Relaxed structures: Fm-3m NaI(110) on Fm-3m HfO2(110)

2 cells of NaI(110) on 3 of HfO2(110), with [001] along [1-1-2]; the film is strained by −3.3% and −3.3% in the plane and +2.6% along its normal. The learned potential PET-MAD placed the film on the substrate, for up to three pairs of terminations. DFT then relaxed up to 6 Å on each side of the interface, with the rest of the substrate held and the rest of the film rigid, and the same atoms of each slab alone.

The interface (33 Hf, 16 I, 16 Na and 66 O atoms), relaxed in r2SCAN+rVV10:
131
Lattice="3.5624 5.0379 0 -7.1247 5.0379 0 0 0 50.4" pbc="T T F"
O -5.343 3.824 6.815
O -1.781 3.824 6.815
O 1.782 3.824 6.815
O -5.343 6.25 6.818
O -1.781 6.25 6.818
O 1.782 6.25 6.818
Hf -3.561 5.034 7.073
Hf 0.001 5.034 7.073
Hf -3.561 10.072 7.073
Hf -1.779 2.517 8.47
Hf -5.342 7.554 8.47
Hf -1.779 7.554 8.47
O 0.001 1.262 8.643
O -3.56 3.763 8.641
O 0.002 3.763 8.641
O -3.561 6.3 8.643
O 0.001 6.3 8.643
O -3.56 8.801 8.641
O -1.78 1.262 10.422
O -5.343 3.783 10.422
O -1.781 3.783 10.422
O 1.782 3.783 10.422
O -5.343 6.3 10.422
O -1.78 6.3 10.422
Hf -0.001 0 10.494
Hf -3.563 5.038 10.494
Hf -0.001 5.038 10.494
O 0 1.26 12.208
Hf -1.781 2.519 12.208
Hf 1.781 2.519 12.208
O -3.562 3.778 12.208
O 0 3.779 12.208
O -3.562 6.297 12.208
O 0 6.297 12.208
Hf -1.781 7.557 12.208
O -3.562 8.816 12.208
Hf 0 0 13.989
O -1.781 1.259 13.989
O -5.344 3.778 13.989
O -1.781 3.778 13.989
O 1.781 3.779 13.989
Hf -3.562 5.038 13.989
Hf 0 5.038 13.989
O -5.343 6.297 13.989
O -1.781 6.297 13.989
O 0 1.26 15.77
Hf -1.781 2.519 15.77
Hf 1.781 2.519 15.77
O -3.562 3.778 15.77
O 0 3.779 15.77
O -3.562 6.297 15.77
O 0 6.297 15.77
Hf -1.781 7.557 15.77
O -3.562 8.816 15.77
Hf 0 0 17.551
O -1.781 1.259 17.551
O -5.344 3.778 17.551
O -1.781 3.778 17.551
O 1.781 3.779 17.551
Hf -3.562 5.038 17.551
Hf 0 5.038 17.551
O -5.343 6.297 17.551
O -1.781 6.297 17.551
O 0 1.26 19.333
Hf -1.781 2.519 19.333
Hf 1.781 2.519 19.333
O -3.562 3.778 19.333
O 0 3.779 19.333
O -3.562 6.297 19.333
O 0 6.297 19.333
Hf -1.781 7.557 19.333
O -3.562 8.816 19.333
O -1.771 4.048 21.011
Hf -3.551 5.055 21.042
Hf -0.005 0.059 21.057
O 1.781 4.035 21.11
Hf 0.002 5.062 21.06
O -5.406 6.553 21.147
O -1.735 1.524 21.185
O -5.352 4.009 21.154
O -1.767 6.526 21.157
O -3.47 3.543 22.887
O -3.65 6.079 22.865
O 0.035 0.997 22.99
O -0.052 3.55 22.961
O 0.059 6.084 22.952
Hf -1.771 7.46 23.049
O -3.61 8.54 22.997
Hf -5.381 7.399 23.145
Hf -1.749 2.333 23.175
Hf -3.552 4.884 24.449
Hf -0.039 4.911 24.574
O -1.84 6.156 24.607
Hf -3.569 9.822 24.592
O -5.281 3.743 24.658
O 1.699 3.711 24.81
O -5.285 6.172 24.844
O 1.853 6.165 24.828
O -1.806 3.717 24.887
Na -1.755 2.537 26.816
Na -5.377 7.245 26.821
I -0.275 5.588 27.5
I -3.312 9.261 27.523
I -3.571 4.914 29.586
I -0.009 2.39 29.675
Na -1.783 7.427 29.706
Na 1.764 4.913 29.842
Na -1.811 3.708 31.933
Na -5.327 6.121 31.934
I -0.007 6.207 32.022
I -3.57 8.661 32.018
I -0.007 2.396 34.32
I -3.569 4.915 34.32
Na 1.774 4.915 34.32
Na -1.788 7.434 34.32
Na -1.788 3.656 36.636
Na -5.35 6.175 36.636
I -0.007 6.175 36.636
I -3.569 8.694 36.636
I -0.007 2.396 38.951
I -3.569 4.915 38.951
Na 1.774 4.915 38.951
Na -1.788 7.434 38.951
I -0.007 6.181 41.21
I -3.569 8.7 41.21
Na -1.782 3.658 41.36
Na -5.344 6.177 41.36
Na 1.77 4.922 43.355
Na -1.792 7.441 43.355
I -0.005 2.398 43.649
I -3.567 4.917 43.649

The strained slab of Fm-3m NaI(110) alone (16 I and 16 Na atoms), relaxed in r2SCAN+rVV10:
32
Lattice="3.5624 5.0379 0 -7.1247 5.0379 0 0 0 30.24" pbc="T T F"
I 0.001 6.182 6.953
I -3.561 8.701 6.953
Na -1.787 3.667 7.277
Na -5.349 6.186 7.277
Na 1.785 4.922 9.231
Na -1.778 7.441 9.231
I -0.002 2.406 9.423
I -3.564 4.925 9.423
I 0 6.18 11.633
I -3.562 8.699 11.633
Na -1.782 3.661 11.706
Na -5.345 6.179 11.706
I 0.001 2.4 13.958
I -3.561 4.918 13.958
Na 1.782 4.918 13.958
Na -1.78 7.437 13.958
Na -1.78 3.659 16.274
Na -5.343 6.178 16.274
I 0.001 6.178 16.274
I -3.561 8.697 16.274
I 0.001 2.4 18.589
I -3.561 4.918 18.589
Na 1.782 4.918 18.589
Na -1.78 7.437 18.589
I 0.001 6.184 20.848
I -3.562 8.703 20.848
Na -1.774 3.661 20.998
Na -5.337 6.18 20.998
Na 1.778 4.926 22.993
Na -1.784 7.445 22.993
I 0.003 2.402 23.287
I -3.559 4.921 23.287
